Relaxed point defects in AsS (P21/c)

Each is one defect in a periodic cell, named by the atoms that it adds and removes. Nearby atoms may have rearranged, and its site needn't be the most stable one. Unless it was free, the lattice is the bulk crystal's, which may come from another functional.

Pb in place of one As atom (As31PbS32, charge -1), relaxed in r2SCAN+rVV10:
64
Lattice="-3.9226 0 8.9225 -9.2777 0 -8.9596 0 -13.5751 0" pbc="T T T"
S -9.565 -10.518 -6.851
S -7.717 -7.307 -6.182
As -6.313 -11.84 -6.078
S -9.695 -0.116 -5.907
As -9.817 -7.084 -5.536
As -10.49 -11.707 -5.193
S -7.895 -3.853 -5.206
As -9.938 -4.565 -4.834
As -6.045 -9.012 -4.149
As -5.436 -1.884 -3.819
As -6.152 -6.531 -3.484
S -8.048 -9.707 -3.434
S -6.208 -13.465 -3.104
As -9.55 -1.668 -2.899
As -3.021 -1.729 -2.897
S -8.184 -6.5 -2.538
S -4.946 -9.871 -2.355
S -11.538 -9.874 -2.328
S -6.357 -3.049 -2.144
S -3.12 -13.258 -1.944
S -9.724 -13.202 -1.938
As -1.681 -8.475 -1.621
As -8.261 -8.515 -1.546
S -11.65 -6.694 -1.519
S -5.074 -6.679 -1.465
As -5.196 -13.253 -1.103
As -11.817 -13.233 -1.136
S -9.837 -2.79 -0.968
S -3.281 -2.849 -0.973
As -12.483 -8.618 -0.709
As -5.821 -8.648 -0.696
As -5.322 -2.169 -0.362
As -11.907 -2.148 -0.391
As -7.913 -11.358 0.329
As -1.311 -11.4 0.324
As -7.24 -4.902 0.648
As -0.856 -4.919 0.624
S -9.963 -10.699 0.931
S -3.36 -10.732 0.931
As -8.03 -0.281 1.041
As -1.428 -0.331 1.054
S -8.1 -6.85 1.384
S -1.568 -6.912 1.408
Pb -11.264 -5.025 1.388
As -4.84 -5.107 1.591
S -10.11 -0.303 1.875
S -3.504 -0.334 1.897
S -6.895 -10.492 2.131
S -8.169 -3.678 2.298
S -1.732 -3.73 2.312
S -5.04 -7.132 2.563
As -3.619 -11.866 2.849
S -7.03 -0.084 3.05
As -7.119 -7.067 3.406
S -5.127 -3.959 3.51
As -7.832 -11.687 3.781
As -7.189 -4.574 4.111
As -3.248 -9.045 4.797
As -2.662 -1.894 5.116
S -5.316 -9.671 5.417
As -3.362 -6.537 5.421
S -3.506 -13.484 5.811
S -5.442 -6.474 6.28
S -3.617 -3.066 6.778

Pb in place of one As atom (As31PbS32, charge +1), loosely relaxed in r2SCAN+rVV10:
64
Lattice="-3.9226 0 8.9225 -9.2777 0 -8.9596 0 -13.5751 0" pbc="T T T"
S -9.545 -10.495 -6.833
S -7.536 -7.288 -6.306
As -6.3 -11.894 -6.046
S -9.686 -0.084 -5.907
As -9.605 -7.144 -5.647
As -10.49 -11.684 -5.182
S -7.933 -3.75 -5.069
As -9.922 -4.622 -4.892
As -5.899 -9.081 -4.076
As -5.337 -1.901 -3.775
S -7.934 -9.831 -3.521
As -6.134 -6.596 -3.392
S -6.148 -13.504 -3.057
As -9.493 -1.569 -2.885
S -8.241 -6.642 -2.628
S -11.562 -9.825 -2.474
S -4.885 -9.902 -2.246
S -6.273 -3.091 -2.114
S -9.711 -13.116 -1.951
S -3.054 -13.288 -1.899
As -8.3 -8.681 -1.638
S -11.595 -6.69 -1.401
S -5.182 -6.728 -1.344
As -11.811 -13.172 -1.174
As -5.134 -13.306 -1.055
S -3.205 -2.898 -0.944
S -9.781 -2.678 -0.944
As -12.448 -8.684 -0.76
As -5.919 -8.735 -0.636
As -11.862 -2.068 -0.355
As -5.255 -2.223 -0.324
As -1.306 -11.338 0.331
As -7.877 -11.383 0.387
As -7.386 -5.026 0.451
As -0.895 -4.984 0.6
S -3.352 -10.684 0.949
S -9.939 -10.741 0.969
As -7.98 -0.3 1.103
As -1.427 -0.265 1.054
S -8.172 -6.981 1.217
S -1.477 -6.993 1.318
As -5.054 -5.028 1.536
Pb -11.206 -4.862 1.598
S -10.075 -0.347 1.907
S -3.501 -0.287 1.905
S -8.477 -3.807 2.058
S -6.889 -10.515 2.203
S -1.745 -3.754 2.245
S -5.129 -7.043 2.536
As -3.623 -11.824 2.864
S -6.999 -0.108 3.116
As -7.235 -7.129 3.274
S -5.521 -3.854 3.413
As -7.833 -11.718 3.845
As -7.523 -4.651 3.979
As -3.28 -8.833 4.742
As -2.623 -1.875 5.141
S -5.347 -9.478 5.334
As -3.347 -6.375 5.584
S -3.509 -13.478 5.782
As -6.854 -1.745 6.071
S -5.439 -6.349 6.424
S -3.542 -3.04 6.826
As -5.587 -8.435 7.301

Pb in place of one As atom (As31PbS32, atomic moments summing to 0.6 μB), loosely relaxed in r2SCAN+rVV10:
64
Lattice="-3.9226 0 8.9225 -9.2777 0 -8.9596 0 -13.5751 0" pbc="T T T"
S -9.574 -10.511 -6.843
S -7.625 -7.333 -6.236
As -6.319 -11.846 -6.071
S -9.695 -0.107 -5.915
As -9.709 -7.099 -5.597
As -10.5 -11.707 -5.189
S -7.833 -3.82 -5.18
As -9.866 -4.566 -4.889
As -5.989 -9.038 -4.113
As -5.401 -1.876 -3.804
S -8.021 -9.719 -3.466
As -6.114 -6.552 -3.43
S -6.192 -13.471 -3.083
As -2.989 -1.724 -2.886
As -9.535 -1.642 -2.883
S -8.185 -6.517 -2.57
S -11.547 -9.882 -2.367
S -4.943 -9.892 -2.301
S -6.331 -3.061 -2.143
S -3.106 -13.264 -1.926
S -9.724 -13.183 -1.942
As -8.288 -8.541 -1.579
S -11.627 -6.717 -1.483
S -5.093 -6.702 -1.405
As -5.182 -13.267 -1.079
As -11.82 -13.21 -1.147
S -3.258 -2.865 -0.973
S -9.82 -2.759 -0.949
As -12.467 -8.663 -0.715
As -5.872 -8.68 -0.665
As -5.304 -2.19 -0.356
As -11.897 -2.117 -0.387
As -1.319 -11.378 0.324
As -7.91 -11.343 0.351
As -7.286 -4.915 0.576
As -0.846 -4.949 0.612
S -9.965 -10.693 0.945
S -3.371 -10.721 0.928
As -8.021 -0.269 1.047
As -1.425 -0.308 1.041
S -8.149 -6.86 1.326
S -1.524 -6.946 1.358
Pb -11.114 -5.004 1.463
As -4.922 -5.086 1.576
S -10.105 -0.3 1.871
S -3.502 -0.328 1.885
S -6.901 -10.482 2.16
S -8.261 -3.696 2.222
S -1.683 -3.71 2.262
S -5.095 -7.116 2.538
As -3.628 -11.863 2.842
S -7.027 -0.081 3.057
As -7.177 -7.074 3.361
S -5.248 -3.924 3.478
As -7.842 -11.69 3.798
As -7.297 -4.584 4.072
As -3.263 -9.004 4.786
As -2.653 -1.882 5.12
S -5.329 -9.629 5.39
As -3.342 -6.501 5.47
S -3.509 -13.484 5.8
S -5.421 -6.445 6.321
S -3.588 -3.06 6.786
As -5.588 -8.476 7.3
